Relaxed structures from a DFT study of the aqueous cleavage of the Si-H bond of Si(SiH3)F2-H (a cluster model of silicon) by OH⁻; 3 further explicit waters

They can include metastable forms and fragments. Learned potentials proposed many of the starting structures.

The reactants' complex (2 F, 11 H, 4 O and 2 Si atoms, charge -1, singlet), relaxed in B3LYP-D4 in a continuum of water:
19
pbc="F F F"
F -1.411 -2.163 2.267
Si -0.704 -1.158 1.201
F 0.489 -2.063 0.571
Si -2.293 -0.666 -0.452
H -0.064 -0.108 2.008
O -0.886 2.097 0.366
O 2.855 0.448 1.313
O 1.286 1.11 -0.667
O 1.326 -1.028 -2.178
H -3.365 0.171 0.138
H -2.879 -1.969 -0.869
H -1.685 -0.01 -1.629
H -0.036 1.733 -0.066
H 2.237 0.718 0.551
H 2.31 0.522 2.11
H 1.733 1.819 -1.151
H -1.39 2.486 -0.363
H 1.307 -0.191 -1.599
H 1.17 -1.749 -1.551

The products' complex (2 F, 11 H, 4 O and 2 Si atoms, charge -1, singlet), relaxed in B3LYP-D4 in a continuum of water:
19
pbc="F F F"
F 0.237 -0.644 -1.035
Si -0.582 0.219 0.199
F -1.407 1.128 1.469
Si -2.581 -0.985 -0.076
H -0.201 -3.261 1.036
O 2.228 2.092 -1.614
O 3.211 0.371 0.411
O 0.609 -0.26 1.3
O -0.305 1.655 -0.656
H -3.693 -0.069 -0.469
H -3.008 -1.623 1.204
H -2.541 -2.067 -1.101
H 2.281 1.694 -2.496
H -0.658 2.44 -0.21
H 2.974 0.972 -0.328
H 2.338 0.095 0.765
H 0.459 0.086 2.192
H 1.292 1.95 -1.328
H -0.655 -3.793 0.736

An intermediate (2 F, 11 H, 4 O and 2 Si atoms, charge -1, singlet), relaxed in B3LYP-D4 in a continuum of water:
19
pbc="F F F"
F -2.173 -1.336 1.249
Si -0.442 -1.223 1.391
F 1.343 -1.129 1.526
Si -0.653 1.107 1.689
H -0.443 -2.186 2.523
O 2.713 0.21 -0.476
O -0.291 -1.849 -0.183
O -1.358 -0.243 -2.115
O 0.716 1.549 -1.909
H -1.324 1.404 2.991
H 0.627 1.87 1.691
H -1.518 1.712 0.635
H 2.261 -0.251 0.258
H 0.631 -1.959 -0.461
H -1.366 -0.717 -2.96
H -0.058 0.942 -2.012
H -1.028 -0.9 -1.452
H 0.369 2.318 -1.431
H 1.994 0.682 -0.953

An intermediate (2 F, 11 H, 4 O and 2 Si atoms, charge -1, singlet), relaxed in B3LYP-D4 in a continuum of water:
19
pbc="F F F"
F -1.465 3.362 -0.207
Si -1.016 1.719 -0.028
F 0.291 1.904 -1.021
Si -0.65 1.9 2.285
H -2.249 1.236 -0.685
O -0.739 -1.615 -2.013
O -0.567 -0.159 0.121
O 1.622 -2.423 -1.61
O 1.887 -0.95 0.436
H 0.462 1.024 2.746
H -1.88 1.474 3.011
H -0.346 3.295 2.702
H -1.327 -2.382 -1.951
H -0.754 -0.72 -0.711
H 0.388 -0.414 0.362
H 2.218 -2.157 -2.324
H 0.239 -1.987 -1.905
H 2.04 -1.531 1.196
H 1.846 -1.577 -0.404
